Relaxed structures from a DFT study of Mo(NtBu)2(NMe2)2 adsorbed on bare Mo(110)

They can include metastable forms and reference structures, such as a clean host or a free molecule. Learned potentials proposed many of the starting structures, and made any amorphous part.

A slab (C12H30Mo89N4), relaxed in r2SCAN+rVV10 with the first 44 atoms held:
135
Lattice="12.9631 0 0 -6.1003 11.8623 0 0 0 31" pbc="T T F"
Mo 6.482 0 5
Mo 9.15 0.539 5
Mo 11.819 1.078 5
Mo 1.525 1.618 5
Mo 4.194 2.157 5
Mo 6.863 2.696 5
Mo 9.532 3.235 5
Mo -0.762 3.774 5
Mo 1.906 4.314 5
Mo 4.575 4.853 5
Mo 7.244 5.392 5
Mo -3.05 5.931 5
Mo -0.381 6.47 5
Mo 2.288 7.01 5
Mo 4.957 7.549 5
Mo 7.625 8.088 5
Mo -2.669 8.627 5
Mo 0 9.166 5
Mo 2.669 9.706 5
Mo 5.338 10.245 5
Mo -4.957 10.784 5
Mo -2.288 11.323 5
Mo 0 0 7.223
Mo 2.669 0.539 7.223
Mo 5.338 1.078 7.223
Mo 8.007 1.618 7.223
Mo 10.676 2.157 7.223
Mo 0.381 2.696 7.223
Mo 3.05 3.235 7.223
Mo 5.719 3.774 7.223
Mo 8.388 4.314 7.223
Mo -1.906 4.853 7.223
Mo 0.763 5.392 7.223
Mo 3.431 5.931 7.223
Mo 6.1 6.47 7.223
Mo 8.769 7.01 7.223
Mo -1.525 7.549 7.223
Mo 1.144 8.088 7.223
Mo 3.813 8.627 7.223
Mo 6.482 9.166 7.223
Mo -3.813 9.706 7.223
Mo -1.144 10.245 7.223
Mo 1.525 10.784 7.223
Mo 4.194 11.323 7.223
Mo 2.312 6.991 9.429
Mo 4.971 7.554 9.442
Mo 0 9.166 9.43
Mo -4.971 10.778 9.442
Mo -2.312 11.341 9.43
Mo 9.119 0.511 9.493
Mo 11.805 1.07 9.459
Mo 1.506 1.623 9.457
Mo 4.197 2.17 9.454
Mo 6.871 2.692 9.464
Mo 9.532 3.235 9.455
Mo -0.77 3.779 9.465
Mo 1.903 4.3 9.454
Mo 4.594 4.847 9.457
Mo 7.259 5.4 9.458
Mo -3.018 5.959 9.493
Mo -0.35 6.482 9.464
Mo 7.637 8.09 9.46
Mo -2.654 8.658 9.463
Mo 2.654 9.675 9.463
Mo 5.326 10.243 9.46
Mo 0.35 11.851 9.464
Mo 2.622 0.577 11.491
Mo 3.479 5.893 11.491
Mo 12.928 0.007 11.585
Mo 5.362 1.123 11.597
Mo 8.019 1.628 11.61
Mo 10.677 2.168 11.601
Mo 0.36 2.694 11.589
Mo 3.05 3.235 11.581
Mo 5.74 3.776 11.589
Mo 8.386 4.303 11.601
Mo -1.92 4.843 11.611
Mo 0.739 5.346 11.597
Mo 6.136 6.463 11.585
Mo 8.768 6.998 11.607
Mo 3.861 8.649 11.596
Mo 6.482 9.166 11.585
Mo -3.861 9.684 11.597
Mo 4.194 11.335 11.609
Mo 1.185 8.05 11.65
Mo -1.185 10.282 11.65
Mo -1.488 7.589 11.947
Mo 1.488 10.743 11.948
Mo 0 9.166 13.741
H 5.723 0.53 13.82
H 0.375 5.942 13.816
N 1.588 7.664 13.78
H 3.243 8.971 13.829
H -3.241 9.354 13.835
N -1.588 10.666 13.78
H 3.946 0.842 13.907
H 2.151 5.625 13.897
H 3.655 7.214 13.902
N -1.415 7.665 13.909
N 1.416 10.666 13.91
H -3.657 11.111 13.898
C 4.764 0.167 14.22
H 8.293 1.411 14.229
H -2.262 5.069 14.205
C 1.336 6.299 14.216
C 2.936 7.99 14.221
C -2.935 10.338 14.222
H 3.99 11.491 14.233
H 8.962 6.911 14.259
C 7.88 0.953 15.14
C -1.804 5.502 15.106
C -2 7.027 15.109
C 2.008 11.295 15.111
H 6.836 1.239 15.233
H -0.765 5.191 15.153
C -3.522 7.231 15.194
C 3.535 11.122 15.163
H 4.832 0.252 15.315
H 1.27 6.207 15.311
H 3.017 8.052 15.317
H 3.85 10.095 15.323
H -3.015 10.284 15.319
H -3.809 8.259 15.397
H 8.42 1.386 15.986
H -2.321 5.066 15.964
H 9.033 6.608 15.992
H 3.942 11.726 15.977
H -0.257 7.46 16.339
C -1.336 7.64 16.348
H -1.508 8.721 16.376
H 1.566 9.572 16.36
C 1.375 10.65 16.35
H 0.293 10.812 16.359
H -1.739 7.214 17.269
H 1.784 11.071 17.272

A slab (C12H30Mo89N4), relaxed in r2SCAN+rVV10 with the first 44 atoms held:
135
Lattice="12.9631 0 0 -6.1003 11.8623 0 0 0 31" pbc="T T F"
Mo 6.482 0 5
Mo 9.15 0.539 5
Mo 11.819 1.078 5
Mo 1.525 1.618 5
Mo 4.194 2.157 5
Mo 6.863 2.696 5
Mo 9.532 3.235 5
Mo -0.762 3.774 5
Mo 1.906 4.314 5
Mo 4.575 4.853 5
Mo 7.244 5.392 5
Mo -3.05 5.931 5
Mo -0.381 6.47 5
Mo 2.288 7.01 5
Mo 4.957 7.549 5
Mo 7.625 8.088 5
Mo -2.669 8.627 5
Mo 0 9.166 5
Mo 2.669 9.706 5
Mo 5.338 10.245 5
Mo -4.957 10.784 5
Mo -2.288 11.323 5
Mo 0 0 7.223
Mo 2.669 0.539 7.223
Mo 5.338 1.078 7.223
Mo 8.007 1.618 7.223
Mo 10.676 2.157 7.223
Mo 0.381 2.696 7.223
Mo 3.05 3.235 7.223
Mo 5.719 3.774 7.223
Mo 8.388 4.314 7.223
Mo -1.906 4.853 7.223
Mo 0.763 5.392 7.223
Mo 3.431 5.931 7.223
Mo 6.1 6.47 7.223
Mo 8.769 7.01 7.223
Mo -1.525 7.549 7.223
Mo 1.144 8.088 7.223
Mo 3.813 8.627 7.223
Mo 6.482 9.166 7.223
Mo -3.813 9.706 7.223
Mo -1.144 10.245 7.223
Mo 1.525 10.784 7.223
Mo 4.194 11.323 7.223
Mo 6.486 0 9.435
Mo 6.859 2.696 9.434
Mo 7.236 5.39 9.442
Mo 0.008 9.168 9.442
Mo 9.157 0.551 9.454
Mo 11.816 1.094 9.472
Mo 1.528 1.602 9.472
Mo 4.187 2.144 9.454
Mo 9.563 3.267 9.494
Mo -0.757 3.769 9.454
Mo 1.9 4.303 9.46
Mo 4.559 4.843 9.45
Mo -3.029 5.942 9.474
Mo -0.397 6.439 9.455
Mo 2.29 7.02 9.455
Mo 4.954 7.538 9.454
Mo 7.641 8.119 9.455
Mo -2.69 8.617 9.474
Mo 2.685 9.716 9.45
Mo 5.345 10.256 9.46
Mo -4.962 10.79 9.454
Mo -2.319 11.291 9.494
Mo 0.763 5.359 11.545
Mo 6.481 9.2 11.545
Mo 2.651 0.504 11.618
Mo 5.353 1.104 11.583
Mo 7.991 1.592 11.583
Mo 10.694 2.192 11.618
Mo 0.359 2.703 11.605
Mo 3.05 3.227 11.6
Mo 5.675 3.732 11.588
Mo 8.341 4.25 11.552
Mo 3.432 5.907 11.585
Mo 6.011 6.446 11.56
Mo 8.685 6.942 11.626
Mo -1.44 7.617 11.626
Mo 1.233 8.113 11.56
Mo 3.812 8.651 11.585
Mo -1.097 10.308 11.552
Mo 1.57 10.827 11.588
Mo 4.194 11.332 11.6
Mo -6.078 11.855 11.605
Mo -1.887 4.954 12.018
Mo -3.832 9.604 12.018
H 8.709 4.374 13.675
N 8.079 6.413 13.719
Mo -2.86 7.279 13.721
N -0.835 8.145 13.719
H -1.465 10.185 13.675
H 6.926 4.642 13.921
N -2.039 5.367 13.94
N -3.681 9.191 13.94
H 0.318 9.916 13.922
H 5.98 6.665 14.003
H 1.264 7.893 14.002
C 7.936 5.025 14.132
H 0.286 6.395 14.051
H 6.958 8.163 14.052
C -0.693 9.533 14.133
C 6.947 7.112 14.322
C 0.297 7.446 14.322
H 2.377 0.064 14.384
H 10.966 2.632 14.383
H 0.2 3.961 14.444
H 7.043 10.598 14.443
H 9.487 3.263 15.122
H -2.243 11.295 15.123
C 10.569 3.236 15.209
C -1.733 4.624 15.194
H 8.1 4.9 15.211
H -0.857 9.658 15.212
C -3.988 9.934 15.194
C -3.326 11.322 15.209
C -0.227 4.356 15.371
H 6.959 7.022 15.421
H 0.285 7.536 15.42
C 7.469 10.203 15.37
H 0.328 5.244 15.663
H 6.915 9.315 15.662
H 10.818 2.723 16.141
H -3.574 11.835 16.142
H -0.084 3.609 16.155
H 7.327 10.95 16.154
H 9.663 5.621 16.345
H -2.421 8.938 16.346
C -2.22 5.458 16.385
H -1.723 6.433 16.392
H -3.998 8.125 16.391
C -3.501 9.101 16.385
H -1.991 4.963 17.331
H -3.732 9.595 17.331

A slab (C12H30Mo89N4), relaxed in r2SCAN+rVV10 with the first 44 atoms held:
135
Lattice="12.9631 0 0 -6.1003 11.8623 0 0 0 31" pbc="T T F"
Mo 6.482 0 5
Mo 9.15 0.539 5
Mo 11.819 1.078 5
Mo 1.525 1.618 5
Mo 4.194 2.157 5
Mo 6.863 2.696 5
Mo 9.532 3.235 5
Mo -0.762 3.774 5
Mo 1.906 4.314 5
Mo 4.575 4.853 5
Mo 7.244 5.392 5
Mo -3.05 5.931 5
Mo -0.381 6.47 5
Mo 2.288 7.01 5
Mo 4.957 7.549 5
Mo 7.625 8.088 5
Mo -2.669 8.627 5
Mo 0 9.166 5
Mo 2.669 9.706 5
Mo 5.338 10.245 5
Mo -4.957 10.784 5
Mo -2.288 11.323 5
Mo 0 0 7.223
Mo 2.669 0.539 7.223
Mo 5.338 1.078 7.223
Mo 8.007 1.618 7.223
Mo 10.676 2.157 7.223
Mo 0.381 2.696 7.223
Mo 3.05 3.235 7.223
Mo 5.719 3.774 7.223
Mo 8.388 4.314 7.223
Mo -1.906 4.853 7.223
Mo 0.763 5.392 7.223
Mo 3.431 5.931 7.223
Mo 6.1 6.47 7.223
Mo 8.769 7.01 7.223
Mo -1.525 7.549 7.223
Mo 1.144 8.088 7.223
Mo 3.813 8.627 7.223
Mo 6.482 9.166 7.223
Mo -3.813 9.706 7.223
Mo -1.144 10.245 7.223
Mo 1.525 10.784 7.223
Mo 4.194 11.323 7.223
Mo 4.19 2.179 9.435
Mo 4.565 4.884 9.412
Mo 7.216 5.395 9.437
Mo 2.272 7.017 9.444
Mo -2.668 8.628 9.441
Mo 6.501 0.015 9.499
Mo 9.155 0.535 9.461
Mo 11.822 1.082 9.457
Mo 1.529 1.617 9.455
Mo 6.874 2.688 9.504
Mo 9.511 3.222 9.491
Mo -0.763 3.779 9.457
Mo 1.901 4.311 9.452
Mo 9.897 5.917 9.469
Mo -0.393 6.462 9.457
Mo 4.958 7.572 9.477
Mo 7.619 8.072 9.471
Mo -0.009 9.167 9.453
Mo 2.663 9.705 9.465
Mo 5.346 10.255 9.455
Mo -4.961 10.783 9.455
Mo -2.27 11.339 9.463
Mo 2.695 0.536 11.588
Mo 10.715 2.124 11.562
Mo 0.4 2.68 11.587
Mo 3.04 3.223 11.59
Mo 5.67 3.831 11.589
Mo 0.782 5.389 11.596
Mo 3.423 5.919 11.559
Mo 8.793 6.981 11.572
Mo -1.508 7.544 11.584
Mo 1.125 8.041 11.583
Mo 3.781 8.62 11.562
Mo -3.811 9.709 11.572
Mo -1.174 10.201 11.608
Mo 1.554 10.767 11.588
Mo 4.24 11.318 11.566
Mo -6.084 11.835 11.595
Mo 5.339 1.054 11.724
Mo 8.398 4.322 11.694
Mo -1.855 4.867 11.654
Mo 6.052 6.513 11.7
Mo 6.546 9.152 11.678
Mo 8.037 1.595 11.795
N 6.423 0.918 13.507
N 8.557 3.237 13.466
N 6.261 7.898 13.452
H -1.633 3.871 13.597
Mo 6.618 2.867 13.709
H 4.153 8.221 13.737
H 1.508 10.181 13.704
H -0.821 10.142 13.807
H -2.71 5.324 13.947
H 8.312 7.444 13.858
H 10.598 1.588 14.271
H 3.109 3.522 14.326
C 10.624 4.357 14.317
C 5.111 8.256 14.29
C 7.411 7.825 14.362
H 2.506 11.487 14.43
C 1.59 10.91 14.542
H -1.807 11.478 14.492
C 9.47 3.411 14.641
C -0.889 10.904 14.609
C 0.353 11.796 14.642
H 3.737 1.896 14.657
H 5.228 9.259 14.718
H 4.449 5.418 14.818
H 7.669 8.811 14.771
N 5.136 3.44 14.904
C 3.789 2.935 14.98
C 10.044 2.07 15.087
H 6.177 5.256 15.124
H 4.977 7.538 15.111
H -1.722 4.553 15.197
H 7.197 7.151 15.204
C 5.202 4.814 15.349
H 9.253 1.388 15.398
H 1.677 10.264 15.421
H 8.341 5.05 15.494
H -0.952 10.312 15.527
C 8.676 4.052 15.786
H 10.732 2.209 15.924
C 6.469 0.648 15.999
H 3.394 3.015 16.004
H 5.565 1.236 16.149
H 7.326 1.316 16.09
H 7.801 3.455 16.066
H 5.027 4.898 16.433
H 9.304 4.15 16.674
H 0.44 11.769 16.797

The free adsorbate (C12H30MoN4), relaxed in r2SCAN+rVV10:
47
C12H30MoN4
Mo 0.007 0.004 -0.716
C -3.165 -1.374 1.21
C -1.702 -1.834 1.22
C -1.622 -3.33 0.888
C -1.081 -1.572 2.594
N -0.994 -1.113 0.199
H -3.616 -1.563 0.235
H -3.223 -0.304 1.415
H -3.74 -1.909 1.97
H -0.582 -3.658 0.874
H -2.164 -3.915 1.634
H -2.06 -3.524 -0.092
H -1.134 -0.511 2.836
H -0.032 -1.874 2.597
H -1.609 -2.135 3.367
C 3.205 1.504 1.121
C 1.711 1.836 1.224
C 1.179 1.433 2.6
C 1.494 3.338 0.999
N 1.018 1.125 0.185
H 3.361 0.431 1.249
H 3.591 1.794 0.143
H 3.769 2.035 1.89
H 0.114 1.657 2.672
H 1.316 0.363 2.759
H 1.705 1.975 3.389
H 1.873 3.634 0.02
H 2.016 3.917 1.764
H 0.43 3.577 1.046
C 2.465 -0.621 -2.343
N 1.204 -1.103 -1.819
C 0.952 -2.478 -2.195
H 2.472 -0.643 -3.442
H 2.649 0.402 -2.02
H 3.299 -1.25 -1.997
H 0.888 -2.585 -3.287
H 0.018 -2.828 -1.76
H 1.766 -3.133 -1.851
C -2.447 0.604 -2.347
N -1.202 1.109 -1.808
C -0.983 2.495 -2.161
H -2.604 -0.431 -2.048
H -2.451 0.649 -3.445
H -3.3 1.2 -1.991
H -0.061 2.862 -1.714
H -1.815 3.124 -1.812
H -0.915 2.621 -3.251

A slab (C12H30Mo89N4), relaxed in rev-vdW-DF2 with the first 44 atoms held:
135
Lattice="12.98 0 0 -6.1082 11.8777 0 0 0 31.0403" pbc="T T F"
Mo 6.49 0 5.006
Mo 9.162 0.54 5.006
Mo 11.834 1.079 5.006
Mo 1.527 1.62 5.006
Mo 4.199 2.16 5.006
Mo 6.872 2.7 5.006
Mo 9.544 3.239 5.006
Mo -0.763 3.779 5.006
Mo 1.909 4.32 5.006
Mo 4.581 4.859 5.006
Mo 7.253 5.399 5.006
Mo -3.054 5.939 5.006
Mo -0.382 6.478 5.006
Mo 2.291 7.019 5.006
Mo 4.963 7.559 5.006
Mo 7.635 8.098 5.006
Mo -2.673 8.638 5.006
Mo 0 9.178 5.006
Mo 2.673 9.719 5.006
Mo 5.345 10.258 5.006
Mo -4.963 10.798 5.006
Mo -2.291 11.338 5.006
Mo 0 0 7.232
Mo 2.672 0.54 7.232
Mo 5.345 1.079 7.232
Mo 8.017 1.62 7.232
Mo 10.69 2.16 7.232
Mo 0.381 2.7 7.232
Mo 3.054 3.239 7.232
Mo 5.726 3.779 7.232
Mo 8.399 4.32 7.232
Mo -1.909 4.859 7.232
Mo 0.764 5.399 7.232
Mo 3.435 5.939 7.232
Mo 6.108 6.478 7.232
Mo 8.78 7.019 7.232
Mo -1.527 7.559 7.232
Mo 1.145 8.098 7.232
Mo 3.818 8.638 7.232
Mo 6.49 9.178 7.232
Mo -3.818 9.719 7.232
Mo -1.146 10.258 7.232
Mo 1.527 10.798 7.232
Mo 4.199 11.338 7.232
Mo 2.313 7.001 9.441
Mo 0 9.178 9.442
Mo -2.313 11.356 9.441
Mo 9.13 0.511 9.503
Mo 11.82 1.072 9.469
Mo 1.508 1.626 9.468
Mo 4.204 2.172 9.465
Mo 6.88 2.694 9.474
Mo 9.544 3.24 9.464
Mo -0.772 3.785 9.474
Mo 1.905 4.306 9.465
Mo 4.6 4.852 9.468
Mo 7.269 5.407 9.469
Mo -3.021 5.968 9.503
Mo -0.351 6.495 9.478
Mo 4.976 7.565 9.454
Mo 7.648 8.1 9.47
Mo -2.652 8.668 9.477
Mo 2.652 9.688 9.477
Mo 5.332 10.256 9.47
Mo -4.976 10.792 9.454
Mo 0.351 11.862 9.478
Mo 2.627 0.579 11.505
Mo 3.481 5.9 11.505
Mo 12.946 0.004 11.599
Mo 5.372 1.128 11.605
Mo 8.03 1.629 11.62
Mo 10.693 2.17 11.612
Mo 0.363 2.693 11.605
Mo 3.054 3.24 11.597
Mo 5.745 3.786 11.605
Mo 8.395 4.309 11.612
Mo -1.921 4.85 11.62
Mo 0.736 5.351 11.605
Mo 6.142 6.475 11.598
Mo 8.783 7.009 11.62
Mo 3.868 8.662 11.606
Mo 6.49 9.178 11.6
Mo -3.868 9.695 11.606
Mo 4.197 11.347 11.619
Mo 1.187 8.059 11.671
Mo -1.187 10.298 11.67
Mo -1.49 7.6 11.967
Mo 1.49 10.757 11.967
H 5.732 0.539 13.841
H 0.375 5.94 13.845
N 1.591 7.676 13.806
H 3.252 8.992 13.844
Mo 0 9.179 13.769
H -3.253 9.366 13.839
N -1.591 10.682 13.806
H 3.667 7.223 13.945
N -1.421 7.673 13.938
N 1.42 10.685 13.938
H -3.668 11.135 13.942
H 3.944 0.849 13.956
H 2.164 5.631 13.96
H 8.305 1.425 14.205
H -2.158 5.049 14.218
H 8.977 6.812 14.215
C -2.942 10.349 14.249
H 4.01 11.504 14.227
C 4.772 0.17 14.256
C 1.335 6.311 14.259
C 2.94 8.009 14.253
C 7.909 0.98 15.14
C -2.03 7.03 15.133
C 2.025 11.331 15.133
H 6.86 1.272 15.249
C -1.789 5.507 15.157
C -3.564 7.192 15.159
C 3.557 11.153 15.175
H -0.739 5.229 15.293
H -3.895 8.225 15.308
H 4.855 0.244 15.361
H 1.253 6.24 15.364
H 3.013 8.086 15.358
H 3.873 10.12 15.352
H -3.018 10.27 15.354
H 8.471 1.432 15.971
H -2.363 5.055 15.98
H 8.994 6.585 15.974
H 3.979 11.774 15.98
H -0.331 7.522 16.418
C -1.422 7.671 16.392
H -1.628 8.754 16.416
H 1.592 9.622 16.424
C 1.401 10.707 16.392
H 0.311 10.87 16.411
H -1.843 7.23 17.309
H 1.823 11.149 17.309

A slab (C12H30Mo89N4), relaxed in vdW-DF2 with the first 44 atoms held:
135
Lattice="13.3105 0 0 -6.2638 12.1802 0 0 0 31.8308" pbc="T T F"
Mo 6.656 0 5.134
Mo 9.395 0.553 5.134
Mo 12.136 1.107 5.134
Mo 1.566 1.661 5.134
Mo 4.306 2.215 5.134
Mo 7.047 2.768 5.134
Mo 9.787 3.322 5.134
Mo -0.782 3.875 5.134
Mo 1.957 4.43 5.134
Mo 4.698 4.983 5.134
Mo 7.438 5.536 5.134
Mo -3.132 6.09 5.134
Mo -0.391 6.643 5.134
Mo 2.349 7.198 5.134
Mo 5.09 7.751 5.134
Mo 7.829 8.305 5.134
Mo -2.741 8.858 5.134
Mo 0 9.412 5.134
Mo 2.74 9.966 5.134
Mo 5.481 10.52 5.134
Mo -5.09 11.073 5.134
Mo -2.349 11.626 5.134
Mo 0 0 7.417
Mo 2.74 0.553 7.417
Mo 5.481 1.107 7.417
Mo 8.222 1.661 7.417
Mo 10.962 2.215 7.417
Mo 0.391 2.768 7.417
Mo 3.132 3.322 7.417
Mo 5.872 3.875 7.417
Mo 8.613 4.43 7.417
Mo -1.957 4.983 7.417
Mo 0.783 5.536 7.417
Mo 3.523 6.09 7.417
Mo 6.264 6.643 7.417
Mo 9.004 7.198 7.417
Mo -1.566 7.751 7.417
Mo 1.175 8.305 7.417
Mo 3.915 8.858 7.417
Mo 6.656 9.412 7.417
Mo -3.915 9.966 7.417
Mo -1.175 10.52 7.417
Mo 1.566 11.073 7.417
Mo 4.306 11.626 7.417
Mo 9.359 0.519 9.75
Mo 12.121 1.101 9.713
Mo 1.551 1.664 9.713
Mo 4.314 2.229 9.707
Mo 7.058 2.767 9.71
Mo 9.787 3.322 9.706
Mo -0.794 3.876 9.71
Mo 1.95 4.415 9.708
Mo 4.713 4.98 9.713
Mo 7.453 5.543 9.713
Mo -3.095 6.125 9.75
Mo -0.355 6.667 9.727
Mo 2.368 7.181 9.687
Mo 5.103 7.759 9.696
Mo 7.838 8.302 9.707
Mo -2.713 8.894 9.725
Mo 0 9.412 9.72
Mo 2.713 9.931 9.725
Mo 5.472 10.521 9.707
Mo -5.103 11.065 9.696
Mo -2.368 11.643 9.687
Mo 0.356 12.157 9.727
Mo 2.702 0.586 11.806
Mo 3.561 6.058 11.806
Mo 13.282 0.001 11.894
Mo 5.511 1.152 11.869
Mo 8.238 1.673 11.904
Mo 10.969 2.226 11.907
Mo 0.37 2.756 11.899
Mo 3.132 3.322 11.888
Mo 5.893 3.888 11.899
Mo 8.605 4.418 11.907
Mo -1.974 4.972 11.905
Mo 0.753 5.492 11.869
Mo 6.292 6.643 11.894
Mo 9.004 7.185 11.907
Mo 3.955 8.886 11.867
Mo 6.655 9.412 11.888
Mo -3.956 9.937 11.867
Mo 4.305 11.639 11.907
Mo 1.226 8.256 12.041
Mo -1.226 10.569 12.039
Mo -1.524 7.799 12.368
Mo 1.523 11.026 12.369
Mo -0.002 9.413 14.196
N 1.63 7.87 14.278
N -1.634 10.957 14.274
H 5.813 0.544 14.371
H 0.448 6.103 14.374
N -1.471 7.858 14.357
H 3.325 9.154 14.374
H -3.331 9.674 14.369
N 1.465 10.97 14.357
H 4.069 0.809 14.605
H 2.191 5.837 14.61
H 3.693 7.428 14.606
H -3.698 11.4 14.598
H 8.427 1.447 14.67
H -2.197 5.205 14.674
H 9.228 6.999 14.668
H 4.072 11.858 14.667
C 4.907 0.133 14.813
C 1.353 6.514 14.817
C 2.968 8.225 14.815
C -2.973 10.603 14.809
C 8.092 0.983 15.604
C -1.842 5.667 15.601
C -2.092 7.205 15.574
C -3.641 7.37 15.599
C 3.635 11.469 15.593
C 2.085 11.626 15.573
H -0.798 5.405 15.743
H -3.96 8.398 15.748
H 3.961 10.442 15.725
H 7.049 1.239 15.764
H 5.042 0.11 15.905
H 1.218 6.537 15.908
H 2.939 8.356 15.907
H -2.947 10.471 15.901
H 8.671 1.431 16.416
H -2.41 5.223 16.424
H 9.255 6.773 16.416
H 4.048 12.056 16.419
H -0.409 7.697 16.898
C -1.492 7.842 16.856
H -1.699 8.915 16.896
H 1.706 9.914 16.898
C 1.491 10.985 16.857
H 0.407 11.124 16.899
H -1.923 7.387 17.752
H 1.92 11.445 17.752

A slab (C12H30Mo89N4), relaxed in rev-vdW-DF2 with the first 44 atoms held:
135
Lattice="12.98 0 0 -6.1082 11.8777 0 0 0 31.0403" pbc="T T F"
Mo 6.49 0 5.006
Mo 9.162 0.54 5.006
Mo 11.834 1.079 5.006
Mo 1.527 1.62 5.006
Mo 4.199 2.16 5.006
Mo 6.872 2.7 5.006
Mo 9.544 3.239 5.006
Mo -0.763 3.779 5.006
Mo 1.909 4.32 5.006
Mo 4.581 4.859 5.006
Mo 7.253 5.399 5.006
Mo -3.054 5.939 5.006
Mo -0.382 6.478 5.006
Mo 2.291 7.019 5.006
Mo 4.963 7.559 5.006
Mo 7.635 8.098 5.006
Mo -2.673 8.638 5.006
Mo 0 9.178 5.006
Mo 2.673 9.719 5.006
Mo 5.345 10.258 5.006
Mo -4.963 10.798 5.006
Mo -2.291 11.338 5.006
Mo 0 0 7.232
Mo 2.672 0.54 7.232
Mo 5.345 1.079 7.232
Mo 8.017 1.62 7.232
Mo 10.69 2.16 7.232
Mo 0.381 2.7 7.232
Mo 3.054 3.239 7.232
Mo 5.726 3.779 7.232
Mo 8.399 4.32 7.232
Mo -1.909 4.859 7.232
Mo 0.764 5.399 7.232
Mo 3.435 5.939 7.232
Mo 6.108 6.478 7.232
Mo 8.78 7.019 7.232
Mo -1.527 7.559 7.232
Mo 1.145 8.098 7.232
Mo 3.818 8.638 7.232
Mo 6.49 9.178 7.232
Mo -3.818 9.719 7.232
Mo -1.146 10.258 7.232
Mo 1.527 10.798 7.232
Mo 4.199 11.338 7.232
Mo 4.197 2.183 9.445
Mo 4.574 4.891 9.423
Mo 7.224 5.401 9.447
Mo 6.513 0.019 9.512
Mo 9.166 0.537 9.472
Mo 11.841 1.082 9.466
Mo 1.531 1.618 9.467
Mo 6.884 2.69 9.521
Mo 9.521 3.22 9.503
Mo -0.765 3.783 9.467
Mo 1.905 4.316 9.464
Mo 9.909 5.921 9.479
Mo -0.393 6.47 9.466
Mo 2.275 7.027 9.454
Mo 4.967 7.582 9.489
Mo 7.628 8.081 9.483
Mo -2.672 8.638 9.451
Mo -0.009 9.18 9.462
Mo 2.667 9.718 9.472
Mo 5.354 10.267 9.466
Mo -4.966 10.795 9.467
Mo -2.27 11.355 9.473
Mo 2.702 0.537 11.602
Mo 10.727 2.126 11.572
Mo 0.402 2.681 11.602
Mo 3.041 3.227 11.602
Mo 5.673 3.841 11.601
Mo 0.785 5.395 11.609
Mo 3.429 5.931 11.573
Mo 8.804 6.988 11.584
Mo -1.509 7.553 11.597
Mo 1.128 8.053 11.596
Mo 3.786 8.634 11.573
Mo -3.816 9.717 11.585
Mo -1.173 10.216 11.612
Mo 1.554 10.777 11.597
Mo 4.243 11.334 11.578
Mo -6.089 11.852 11.61
Mo 5.351 1.055 11.741
Mo 8.411 4.325 11.706
Mo -1.856 4.873 11.661
Mo 6.06 6.524 11.719
Mo 6.555 9.169 11.694
Mo 8.045 1.594 11.834
N 6.442 0.92 13.532
N 8.579 3.242 13.488
N 6.262 7.917 13.472
H -1.614 3.909 13.605
Mo 6.627 2.882 13.73
H 4.141 8.244 13.741
H 1.477 10.174 13.71
H -0.877 10.188 13.837
H 8.328 7.489 13.87
H -2.726 5.353 13.968
H 10.672 1.607 14.232
H 3.077 3.532 14.326
C 10.646 4.385 14.334
C 5.102 8.265 14.308
C 7.41 7.828 14.39
H 2.514 11.464 14.449
H 3.7 1.875 14.577
C 1.58 10.9 14.561
H -1.822 11.54 14.567
C 9.509 3.41 14.658
C -0.906 10.943 14.66
C 0.358 11.812 14.675
H 7.645 8.81 14.844
H 5.219 9.268 14.757
N 5.11 3.405 14.913
C 3.757 2.903 14.957
H 4.45 5.403 14.998
C 10.113 2.066 15.071
H 4.955 7.528 15.121
H -1.71 4.589 15.219
H 7.203 7.109 15.208
H 6.188 5.183 15.295
H 9.335 1.355 15.378
H 1.661 10.239 15.441
C 5.197 4.738 15.478
H 8.371 5.028 15.57
H -0.964 10.337 15.579
C 8.724 4.019 15.833
H 10.816 2.2 15.909
C 6.518 0.648 16.038
H 3.352 2.931 15.99
H 7.405 1.293 16.12
H 7.856 3.401 16.117
H 5.628 1.267 16.203
H 5.019 4.733 16.572
H 9.371 4.105 16.72
H 0.472 11.774 16.84
